Relaxed structures from a DFT study of Hg on Si's site in SiGe (F-43m)

They can include metastable forms and reference structures, such as a clean host or a free molecule. Learned potentials proposed many of the starting structures, and made any amorphous part.

A periodic cell (Ge108HgSi107, charge +1, net moment 3 μB), relaxed in HSE06:
216
Lattice="-0.0001 0 -16.6403 16.6402 0 0.0001 0 -16.6402 0" pbc="T T T"
Ge 13.844 -13.844 -16.633
Ge 11.088 -11.088 -16.636
Ge 8.326 -8.326 -16.636
Ge 5.57 -5.57 -16.633
Ge 16.52 -16.52 -16.519
Ge 2.894 -2.894 -16.52
Si 6.937 -15.251 -15.251
Si 12.476 -15.253 -15.253
Si 4.163 -12.477 -15.251
Si 9.707 -12.479 -15.252
Si 15.253 -12.476 -15.253
Si 1.387 -9.707 -15.251
Si 6.935 -9.707 -15.252
Si 12.479 -9.707 -15.252
Si 4.161 -6.938 -15.253
Si 9.707 -6.935 -15.252
Si 15.251 -6.937 -15.25
Si 6.938 -4.161 -15.253
Si 12.477 -4.163 -15.25
Si 9.707 -1.387 -15.251
Si 1.399 -15.225 -15.224
Si 1.375 -4.189 -15.224
Si 4.189 -1.375 -15.224
Si 15.225 -1.399 -15.224
Ge 5.547 -13.867 -13.866
Ge 11.091 -13.864 -13.864
Ge 2.774 -11.091 -13.865
Ge 8.32 -11.094 -13.865
Ge 13.864 -11.092 -13.864
Ge -0.001 -8.323 -13.865
Ge 5.55 -8.323 -13.864
Ge 11.094 -8.32 -13.865
Ge 8.322 -5.55 -13.864
Ge 13.867 -5.547 -13.866
Ge 0.002 -2.772 -13.856
Ge 11.091 -2.774 -13.865
Ge 2.772 -0.002 -13.856
Ge 8.323 0.001 -13.865
Ge 13.844 -16.634 -13.843
Ge 16.633 -13.844 -13.843
Ge 2.78 -5.57 -13.844
Ge 5.57 -2.78 -13.844
Si 4.163 -15.251 -12.476
Si 9.707 -15.252 -12.478
Si 15.253 -15.253 -12.475
Si 1.392 -12.467 -12.467
Si 6.934 -12.48 -12.48
Si 12.48 -12.48 -12.48
Si 4.162 -9.707 -12.479
Si 9.707 -9.707 -12.479
Si 15.252 -9.707 -12.478
Si 1.382 -6.947 -12.467
Si 6.934 -6.934 -12.48
Si 12.48 -6.934 -12.48
Si 4.161 -4.161 -12.475
Si 9.707 -4.162 -12.478
Si 15.251 -4.163 -12.476
Si 1.387 -1.387 -12.471
Si 6.947 -1.382 -12.467
Si 12.467 -1.392 -12.466
Ge 11.088 -16.637 -11.088
Ge 2.774 -13.866 -11.091
Ge 8.32 -13.865 -11.093
Ge 13.864 -13.864 -11.091
Ge 5.549 -11.094 -11.093
Ge 11.093 -11.093 -11.093
Ge 16.637 -11.088 -11.088
Ge 2.777 -8.326 -11.088
Ge 8.321 -8.321 -11.093
Ge 13.865 -8.32 -11.093
Ge -0.001 -5.549 -11.091
Ge 5.55 -5.55 -11.091
Ge 11.094 -5.549 -11.093
Ge 2.775 -2.775 -11.089
Ge 8.326 -2.777 -11.088
Ge 13.865 -2.775 -11.091
Ge -0.001 0.001 -11.089
Ge 5.548 0.001 -11.091
Si 1.387 -15.251 -9.707
Si 6.935 -15.252 -9.707
Si 12.479 -15.252 -9.706
Si 4.162 -12.479 -9.707
Si 9.707 -12.48 -9.706
Si 15.252 -12.479 -9.706
Si 1.387 -9.707 -9.707
Si 6.934 -9.707 -9.707
Si 12.48 -9.707 -9.706
Si 4.162 -6.935 -9.706
Si 9.707 -6.934 -9.706
Si 15.252 -6.935 -9.707
Si 1.387 -4.163 -9.707
Si 6.935 -4.162 -9.706
Si 12.479 -4.162 -9.707
Si 4.163 -1.387 -9.707
Si 9.707 -1.387 -9.707
Si 15.251 -1.387 -9.706
Ge 8.326 -16.637 -8.325
Ge -0.001 -13.866 -8.322
Ge 5.55 -13.864 -8.322
Ge 11.094 -13.865 -8.32
Ge 2.777 -11.088 -8.325
Ge 8.321 -11.093 -8.32
Ge 13.865 -11.094 -8.32
Ge 5.549 -8.32 -8.32
Ge 11.093 -8.321 -8.32
Ge 16.637 -8.326 -8.325
Ge 2.774 -5.549 -8.322
Ge 8.32 -5.549 -8.32
Ge 13.864 -5.55 -8.322
Ge -0.001 -2.775 -8.324
Ge 5.549 -2.775 -8.322
Ge 11.088 -2.777 -8.325
Ge 2.775 0.001 -8.324
Ge 13.865 0.001 -8.322
Si 4.161 -15.253 -6.938
Si 9.707 -15.252 -6.934
Si 15.251 -15.251 -6.936
Si 1.382 -12.467 -6.947
Si 6.934 -12.48 -6.933
Si 12.48 -12.48 -6.933
Si 4.162 -9.707 -6.935
Si 9.707 -9.707 -6.933
Si 15.252 -9.707 -6.934
Si 1.392 -6.947 -6.947
Si 6.934 -6.934 -6.933
Si 12.48 -6.934 -6.933
Si 4.163 -4.163 -6.937
Si 9.707 -4.162 -6.934
Si 15.253 -4.161 -6.938
Si 1.387 -1.387 -6.942
Si 6.947 -1.392 -6.946
Si 12.467 -1.382 -6.946
Ge 5.57 -16.634 -5.569
Ge 2.78 -13.844 -5.569
Ge 16.634 -5.57 -5.569
Ge 2.772 -2.772 -5.557
Ge 13.844 -2.78 -5.569
Ge 0.002 -0.002 -5.557
Ge 8.323 -13.864 -5.549
Ge 13.867 -13.867 -5.546
Ge -0.001 -11.091 -5.548
Ge 5.55 -11.092 -5.549
Ge 11.094 -11.094 -5.548
Ge 2.774 -8.323 -5.548
Ge 8.32 -8.32 -5.548
Ge 13.864 -8.323 -5.549
Ge 5.547 -5.547 -5.547
Ge 11.091 -5.55 -5.549
Ge 8.323 -2.774 -5.548
Ge 11.091 0.001 -5.548
Si 6.938 -15.253 -4.16
Si 12.477 -15.251 -4.162
Si 1.375 -15.225 -4.189
Si 4.161 -12.476 -4.16
Si 9.707 -12.479 -4.161
Si 15.251 -12.477 -4.162
Si 1.387 -9.707 -4.162
Si 6.935 -9.707 -4.161
Si 12.479 -9.707 -4.161
Si 4.163 -6.937 -4.162
Si 9.707 -6.935 -4.161
Si 15.253 -6.938 -4.16
Si 1.399 -4.189 -4.189
Si 6.937 -4.163 -4.162
Si 12.476 -4.161 -4.16
Si 4.189 -1.399 -4.189
Si 9.707 -1.387 -4.162
Si 15.225 -1.375 -4.189
Ge 2.894 -16.52 -2.894
Ge 16.52 -2.894 -2.894
Ge 0.002 -13.857 -2.771
Ge 11.091 -13.866 -2.774
Ge 5.57 -13.844 -2.78
Ge 2.775 -11.089 -2.774
Ge 8.326 -11.088 -2.777
Ge 13.865 -11.091 -2.774
Ge -0.001 -8.325 -2.774
Ge 5.549 -8.323 -2.774
Ge 11.088 -8.326 -2.776
Ge 2.772 -5.558 -2.771
Ge 13.844 -5.57 -2.78
Ge 8.323 -5.549 -2.774
Ge 5.558 -2.772 -2.771
Ge 11.089 -2.775 -2.774
Ge 8.325 0.001 -2.774
Ge 13.857 -0.002 -2.771
Si 9.707 -15.251 -1.386
Si 4.189 -15.225 -1.375
Si 15.225 -15.225 -1.398
Si 1.387 -12.472 -1.386
Si 6.947 -12.467 -1.381
Si 12.467 -12.467 -1.391
Si 4.163 -9.707 -1.386
Si 9.707 -9.707 -1.386
Si 15.251 -9.707 -1.386
Si 1.387 -6.943 -1.386
Si 6.947 -6.947 -1.392
Si 12.467 -6.947 -1.381
Si 4.189 -4.189 -1.398
Si 9.707 -4.163 -1.386
Si 15.225 -4.189 -1.374
Hg 1.387 -1.387 -1.387
Si 6.943 -1.387 -1.386
Si 12.472 -1.387 -1.386
Ge 2.772 -13.857 -0.001
Ge 8.323 -13.866 0.001
Ge -0.001 -11.089 0.002
Ge 5.549 -11.091 0.001
Ge 2.775 -8.325 0.002
Ge 13.866 -8.323 0.001
Ge 0.002 -5.558 -0.001
Ge 11.091 -5.549 0.001
Ge 8.325 -2.775 0.002
Ge 13.856 -2.772 -0.001
Ge 5.558 -0.002 -0.001
Ge 11.089 0.001 0.002

A periodic cell (Ge108HgSi107, net moment 2 μB), relaxed in HSE06:
216
Lattice="-0.0001 0 -16.6403 16.6402 0 0.0001 0 -16.6402 0" pbc="T T T"
Ge 16.571 -16.569 -16.499
Ge 2.845 -2.847 -16.504
Si 6.927 -15.256 -15.258
Si 12.481 -15.255 -15.252
Si 4.157 -12.487 -15.259
Si 9.705 -12.48 -15.254
Si 15.255 -12.481 -15.252
Si 1.387 -9.707 -15.254
Si 6.933 -9.708 -15.255
Si 12.48 -9.705 -15.254
Si 4.158 -6.932 -15.253
Si 9.708 -6.933 -15.255
Si 15.256 -6.927 -15.258
Si 6.932 -4.158 -15.253
Si 12.487 -4.157 -15.259
Si 9.707 -1.386 -15.254
Si 1.383 -15.221 -15.205
Si 1.386 -4.189 -15.208
Si 4.188 -1.387 -15.208
Si 15.222 -1.383 -15.206
Ge 2.774 -16.637 -13.851
Ge 5.545 -13.868 -13.868
Ge 11.092 -13.865 -13.868
Ge 2.774 -11.095 -13.869
Ge 8.32 -11.093 -13.867
Ge 13.865 -11.092 -13.868
Ge -0.001 -8.319 -13.869
Ge 5.548 -8.32 -13.869
Ge 11.093 -8.32 -13.867
Ge 8.32 -5.548 -13.869
Ge 13.868 -5.545 -13.868
Ge 11.095 -2.773 -13.869
Ge 16.637 -2.774 -13.851
Ge 8.319 0.001 -13.869
Ge 13.838 -16.638 -13.832
Ge 16.638 -13.837 -13.831
Ge 2.775 -5.574 -13.834
Ge 5.573 -2.775 -13.834
Si 4.163 -15.25 -12.472
Si 9.705 -15.252 -12.484
Si 15.25 -15.25 -12.472
Si 1.39 -12.46 -12.46
Si 6.933 -12.48 -12.483
Si 12.479 -12.479 -12.482
Si 4.161 -9.708 -12.484
Si 9.707 -9.707 -12.481
Si 15.252 -9.705 -12.484
Si 1.383 -6.952 -12.462
Si 6.934 -6.934 -12.483
Si 12.48 -6.933 -12.483
Si 4.163 -4.163 -12.473
Si 9.708 -4.161 -12.484
Si 15.25 -4.163 -12.472
Si 1.386 -1.386 -12.47
Si 6.952 -1.383 -12.462
Si 12.46 -1.39 -12.46
Ge 5.552 -16.638 -11.089
Ge 11.082 -16.636 -11.087
Ge 16.638 -16.638 -11.089
Ge 2.775 -13.861 -11.089
Ge 8.321 -13.865 -11.096
Ge 13.862 -13.862 -11.09
Ge 5.548 -11.092 -11.096
Ge 11.093 -11.093 -11.093
Ge 16.636 -11.082 -11.087
Ge 2.777 -8.33 -11.088
Ge 8.32 -8.32 -11.094
Ge 13.865 -8.321 -11.096
Ge 5.551 -5.551 -11.091
Ge 16.638 -5.552 -11.088
Ge 11.093 -5.548 -11.096
Ge 2.775 -2.775 -11.089
Ge 8.331 -2.777 -11.088
Ge 13.861 -2.775 -11.089
Si 6.938 -15.25 -9.706
Si 12.475 -15.25 -9.707
Si 1.387 -15.25 -9.707
Si 4.163 -12.475 -9.706
Si 9.707 -12.48 -9.707
Si 15.251 -12.475 -9.707
Si 1.387 -9.706 -9.707
Si 6.933 -9.707 -9.707
Si 12.48 -9.707 -9.707
Si 4.163 -6.938 -9.708
Si 9.707 -6.933 -9.707
Si 15.251 -6.938 -9.706
Si 1.387 -4.164 -9.707
Si 6.938 -4.163 -9.708
Si 12.475 -4.163 -9.706
Si 4.164 -1.387 -9.707
Si 9.707 -1.387 -9.707
Si 15.25 -1.387 -9.707
Ge 2.775 -16.638 -8.325
Ge 8.331 -16.636 -8.326
Ge 13.862 -16.638 -8.325
Ge 5.551 -13.862 -8.323
Ge 11.093 -13.865 -8.317
Ge 16.638 -13.861 -8.325
Ge 2.777 -11.083 -8.326
Ge 8.32 -11.093 -8.32
Ge 13.865 -11.093 -8.317
Ge 5.549 -8.321 -8.318
Ge 11.093 -8.32 -8.32
Ge 16.636 -8.331 -8.326
Ge 2.775 -5.552 -8.325
Ge 13.862 -5.551 -8.323
Ge 8.321 -5.548 -8.318
Ge 5.552 -2.775 -8.325
Ge 11.083 -2.777 -8.326
Ge 16.638 -2.775 -8.325
Si 1.383 -12.461 -6.952
Si 1.39 -6.953 -6.953
Si 6.953 -1.39 -6.953
Si 12.462 -1.383 -6.952
Si 4.163 -15.251 -6.941
Si 9.709 -15.252 -6.93
Si 15.25 -15.25 -6.942
Si 6.934 -12.479 -6.931
Si 12.481 -12.481 -6.931
Si 4.162 -9.705 -6.93
Si 9.707 -9.707 -6.933
Si 15.252 -9.709 -6.93
Si 6.933 -6.933 -6.931
Si 12.479 -6.934 -6.931
Si 4.164 -4.164 -6.943
Si 9.705 -4.162 -6.93
Si 15.251 -4.163 -6.941
Si 1.387 -1.387 -6.943
Ge 5.576 -16.638 -5.582
Ge 2.775 -13.839 -5.58
Ge 16.638 -5.576 -5.582
Ge 2.776 -2.776 -5.563
Ge 13.84 -2.775 -5.58
Ge -0.001 0.002 -5.562
Ge 8.321 -13.865 -5.545
Ge 13.869 -13.869 -5.545
Ge 0 -11.095 -5.544
Ge 5.549 -11.093 -5.545
Ge 11.094 -11.094 -5.546
Ge 2.774 -8.319 -5.545
Ge 8.32 -8.32 -5.546
Ge 13.865 -8.321 -5.545
Ge 5.545 -5.545 -5.546
Ge 11.093 -5.548 -5.545
Ge 8.319 -2.774 -5.545
Ge 11.095 0 -5.544
Si 6.933 -15.255 -4.161
Si 12.487 -15.257 -4.154
Si 1.389 -15.224 -4.206
Si 4.158 -12.481 -4.161
Si 9.709 -12.48 -4.159
Si 15.257 -12.487 -4.155
Si 1.387 -9.707 -4.159
Si 6.934 -9.706 -4.159
Si 12.48 -9.708 -4.159
Si 4.157 -6.928 -4.156
Si 9.706 -6.934 -4.159
Si 15.255 -6.933 -4.161
Si 1.386 -4.192 -4.209
Si 6.928 -4.157 -4.156
Si 12.481 -4.158 -4.161
Si 4.192 -1.385 -4.208
Si 9.707 -1.387 -4.159
Si 15.225 -1.389 -4.205
Ge 2.847 -16.571 -2.912
Ge 16.572 -2.848 -2.912
Ge 0.008 -13.878 -2.769
Ge 5.553 -13.861 -2.773
Ge 11.096 -13.868 -2.773
Ge 2.773 -11.094 -2.773
Ge 8.323 -11.091 -2.775
Ge 13.868 -11.095 -2.773
Ge 0 -8.32 -2.773
Ge 5.546 -8.319 -2.773
Ge 11.091 -8.323 -2.775
Ge 13.861 -5.553 -2.773
Ge 2.766 -5.538 -2.771
Ge 8.319 -5.546 -2.773
Ge 5.538 -2.766 -2.771
Ge 11.094 -2.773 -2.773
Ge 8.32 0 -2.773
Ge 13.878 -0.008 -2.769
Si 4.155 -15.258 -1.398
Si 9.707 -15.253 -1.387
Si 15.259 -15.259 -1.372
Si 1.387 -12.482 -1.387
Si 6.939 -12.475 -1.387
Si 12.475 -12.475 -1.386
Si 4.16 -9.707 -1.387
Si 9.707 -9.707 -1.387
Si 15.254 -9.707 -1.387
Si 1.387 -6.932 -1.387
Si 6.939 -6.939 -1.387
Si 12.475 -6.939 -1.386
Si 4.155 -4.155 -1.377
Si 9.707 -4.16 -1.387
Si 15.259 -4.155 -1.398
Hg 1.382 -1.382 -1.387
Si 6.932 -1.387 -1.387
Si 12.482 -1.387 -1.386
Ge 2.765 -13.877 -0.003
Ge 8.319 -13.868 0
Ge 13.861 -13.861 0
Ge 0 -11.094 0
Ge 5.546 -11.095 0
Ge 11.09 -11.09 0.001
Ge 2.773 -8.32 0
Ge 8.323 -8.323 0.001
Ge 13.868 -8.318 0
Ge 5.553 -5.552 0
Ge 0.007 -5.537 -0.004
Ge 11.095 -5.545 0
Ge 8.32 -2.773 0
Ge 13.878 -2.765 -0.003
Ge 5.537 -0.007 -0.004
Ge 11.094 0 0

A periodic cell (Ge108HgSi107, charge -1, net moment 1 μB), relaxed in HSE06:
216
Lattice="-0.0001 0 -16.6403 16.6402 0 0.0001 0 -16.6402 0" pbc="T T T"
Ge 16.587 -16.516 -16.587
Ge 2.76 -13.868 -16.626
Ge 8.323 -13.867 -16.636
Ge 5.547 -11.091 -16.636
Ge 11.084 -11.079 -16.637
Ge 16.638 -11.092 -16.637
Ge 8.335 -8.33 -16.637
Ge 2.898 -2.827 -16.587
Ge 8.322 -2.776 -16.637
Ge 5.546 -0.014 -16.626
Si 6.934 -15.256 -15.252
Si 12.479 -15.248 -15.25
Si 4.158 -12.48 -15.252
Si 9.707 -12.477 -15.25
Si 1.388 -9.704 -15.253
Si 6.937 -9.706 -15.25
Si 12.483 -9.7 -15.254
Si 4.166 -6.935 -15.25
Si 9.714 -6.931 -15.254
Si 15.267 -6.915 -15.267
Si 1.428 -4.159 -15.255
Si 12.499 -4.146 -15.267
Si 9.71 -1.386 -15.253
Si 15.255 -1.345 -15.255
Si 1.358 -15.215 -15.213
Si 15.249 -12.477 -15.249
Si 6.937 -4.165 -15.249
Si 4.198 -1.415 -15.213
Ge 5.544 -13.869 -13.866
Ge 11.092 -13.865 -13.864
Ge 2.773 -11.09 -13.863
Ge 8.319 -11.095 -13.863
Ge 13.866 -11.088 -13.866
Ge 0.001 -8.312 -13.871
Ge 5.549 -8.322 -13.864
Ge 11.097 -8.317 -13.866
Ge 2.772 -5.56 -13.854
Ge 8.326 -5.547 -13.866
Ge 13.875 -5.539 -13.875
Ge 0.014 -2.759 -13.897
Ge 11.102 -2.773 -13.871
Ge 2.77 -0.003 -13.882
Ge 8.323 -0.001 -13.863
Ge 13.854 -0.002 -13.854
Ge 0.003 -13.83 -13.83
Ge 5.584 -2.771 -13.83
Si 4.154 -15.26 -12.485
Si 9.706 -15.251 -12.477
Si 15.251 -15.248 -12.479
Si 1.385 -12.456 -12.456
Si 6.931 -12.483 -12.478
Si 12.481 -12.478 -12.48
Si 4.163 -9.708 -12.477
Si 9.708 -9.706 -12.48
Si 15.254 -9.7 -12.483
Si 1.392 -6.944 -12.47
Si 6.936 -6.933 -12.48
Si 12.486 -6.928 -12.486
Si 4.166 -4.163 -12.479
Si 9.714 -4.16 -12.483
Si 15.267 -4.146 -12.498
Si 1.389 -1.385 -12.486
Si 6.958 -1.388 -12.456
Si 12.47 -1.382 -12.47
Ge 2.774 -13.867 -11.093
Ge 8.317 -13.868 -11.09
Ge 13.864 -13.865 -11.092
Ge 5.546 -11.097 -11.09
Ge 11.093 -11.093 -11.092
Ge 16.637 -11.079 -11.083
Ge 2.775 -8.328 -11.086
Ge 8.321 -8.321 -11.093
Ge 13.867 -8.317 -11.097
Ge 0.001 -5.542 -11.101
Ge 5.549 -5.55 -11.092
Ge 11.097 -5.547 -11.097
Ge 2.774 -2.774 -11.097
Ge 8.334 -2.777 -11.083
Ge 13.871 -2.772 -11.101
Ge 0 0 -11.097
Ge 5.547 0 -11.093
Ge 11.086 0.001 -11.086
Si 1.385 -15.254 -9.708
Si 6.929 -15.255 -9.703
Si 12.477 -15.251 -9.705
Si 4.159 -12.485 -9.703
Si 9.705 -12.481 -9.705
Si 15.251 -12.477 -9.707
Si 1.387 -9.709 -9.704
Si 6.933 -9.709 -9.705
Si 12.481 -9.706 -9.708
Si 4.163 -6.936 -9.705
Si 9.708 -6.933 -9.708
Si 15.254 -6.931 -9.714
Si 1.388 -4.16 -9.709
Si 6.936 -4.163 -9.707
Si 12.483 -4.16 -9.714
Si 4.16 -1.388 -9.708
Si 9.705 -1.387 -9.704
Si 15.254 -1.386 -9.709
Ge 5.543 -13.871 -8.313
Ge 11.09 -13.868 -8.316
Ge 16.637 -13.867 -8.322
Ge 2.773 -11.093 -8.321
Ge 8.318 -11.096 -8.317
Ge 13.864 -11.095 -8.319
Ge 5.546 -8.324 -8.316
Ge 11.093 -8.321 -8.32
Ge 16.637 -8.33 -8.334
Ge 2.773 -5.551 -8.323
Ge 8.319 -5.55 -8.319
Ge 13.867 -5.547 -8.326
Ge 5.547 -2.777 -8.322
Ge 11.084 -2.777 -8.334
Ge 16.638 -2.776 -8.321
Ge 2.77 -0.004 -8.321
Ge 8.321 -0.001 -8.321
Ge 13.863 -0.001 -8.323
Si 1.386 -6.958 -6.958
Si 12.456 -1.388 -6.958
Si 4.153 -15.261 -6.926
Si 9.703 -15.255 -6.929
Si 15.253 -15.256 -6.933
Si 1.381 -12.473 -6.94
Si 6.93 -12.484 -6.929
Si 12.479 -12.483 -6.931
Si 4.159 -9.711 -6.929
Si 9.705 -9.709 -6.932
Si 15.251 -9.706 -6.936
Si 6.931 -6.935 -6.931
Si 12.481 -6.933 -6.936
Si 4.158 -4.161 -6.933
Si 9.707 -4.163 -6.936
Si 15.249 -4.165 -6.936
Si 1.384 -1.39 -6.933
Si 6.941 -1.393 -6.94
Ge 2.763 -13.859 -5.554
Ge 0.003 -5.584 -5.584
Ge 13.83 -2.771 -5.583
Ge 5.554 -0.011 -5.554
Ge 8.314 -13.871 -5.542
Ge 13.866 -13.869 -5.544
Ge 5.543 -11.1 -5.542
Ge 11.09 -11.097 -5.546
Ge 16.637 -11.091 -5.547
Ge 2.774 -8.32 -5.547
Ge 8.317 -8.324 -5.546
Ge 13.864 -8.322 -5.548
Ge 5.545 -5.547 -5.544
Ge 11.092 -5.55 -5.548
Ge 2.76 -2.787 -5.545
Ge 8.323 -2.777 -5.547
Ge 11.094 0 -5.547
Ge 16.627 -0.014 -5.545
Si 6.927 -15.261 -4.153
Si 12.486 -15.26 -4.153
Si 1.366 -15.246 -4.168
Si 4.153 -12.487 -4.153
Si 9.703 -12.485 -4.159
Si 15.253 -12.48 -4.157
Si 1.385 -9.706 -4.16
Si 6.929 -9.711 -4.159
Si 12.477 -9.708 -4.162
Si 4.154 -6.928 -4.153
Si 9.706 -6.937 -4.162
Si 15.251 -6.935 -4.165
Si 1.358 -4.201 -4.198
Si 6.934 -4.161 -4.157
Si 12.479 -4.163 -4.165
Si 4.168 -1.407 -4.168
Si 9.708 -1.388 -4.16
Si 15.213 -1.415 -4.198
Ge 2.861 -16.552 -2.86
Ge 16.587 -2.828 -2.897
Ge 5.555 -13.859 -2.763
Ge 11.094 -13.867 -2.773
Ge 16.626 -13.868 -2.759
Ge 2.77 -11.093 -2.77
Ge 8.321 -11.093 -2.773
Ge 13.863 -11.09 -2.773
Ge 0 -8.316 -2.774
Ge 5.547 -8.32 -2.773
Ge 11.086 -8.328 -2.775
Ge 8.324 -5.551 -2.773
Ge 13.854 -5.56 -2.771
Ge 2.771 -5.532 -2.77
Ge 5.546 -2.788 -2.759
Ge 11.098 -2.774 -2.774
Ge 8.321 -0.004 -2.77
Ge 13.882 -0.003 -2.77
Si 9.708 -15.254 -1.385
Si 4.169 -15.245 -1.366
Si 15.213 -15.215 -1.358
Si 1.384 -12.481 -1.384
Si 6.941 -12.473 -1.38
Si 12.456 -12.456 -1.385
Si 4.16 -9.706 -1.385
Si 9.705 -9.709 -1.386
Si 15.254 -9.704 -1.387
Si 6.958 -6.958 -1.385
Si 1.389 -6.928 -1.389
Si 12.47 -6.944 -1.391
Si 4.199 -4.201 -1.358
Si 9.71 -4.16 -1.387
Si 15.255 -4.159 -1.428
Si 6.933 -1.39 -1.384
Si 12.486 -1.385 -1.388
Hg 1.337 -1.437 -1.337
Ge 13.83 -13.83 -0.002
Ge 2.774 -8.316 0.001
Ge 13.871 -8.312 -0.001
Ge 5.584 -5.584 -0.002
Ge 0.014 -5.517 -0.014
Ge 11.102 -5.542 -0.001
Ge 13.897 -2.759 -0.014
Ge 11.098 0 0.001
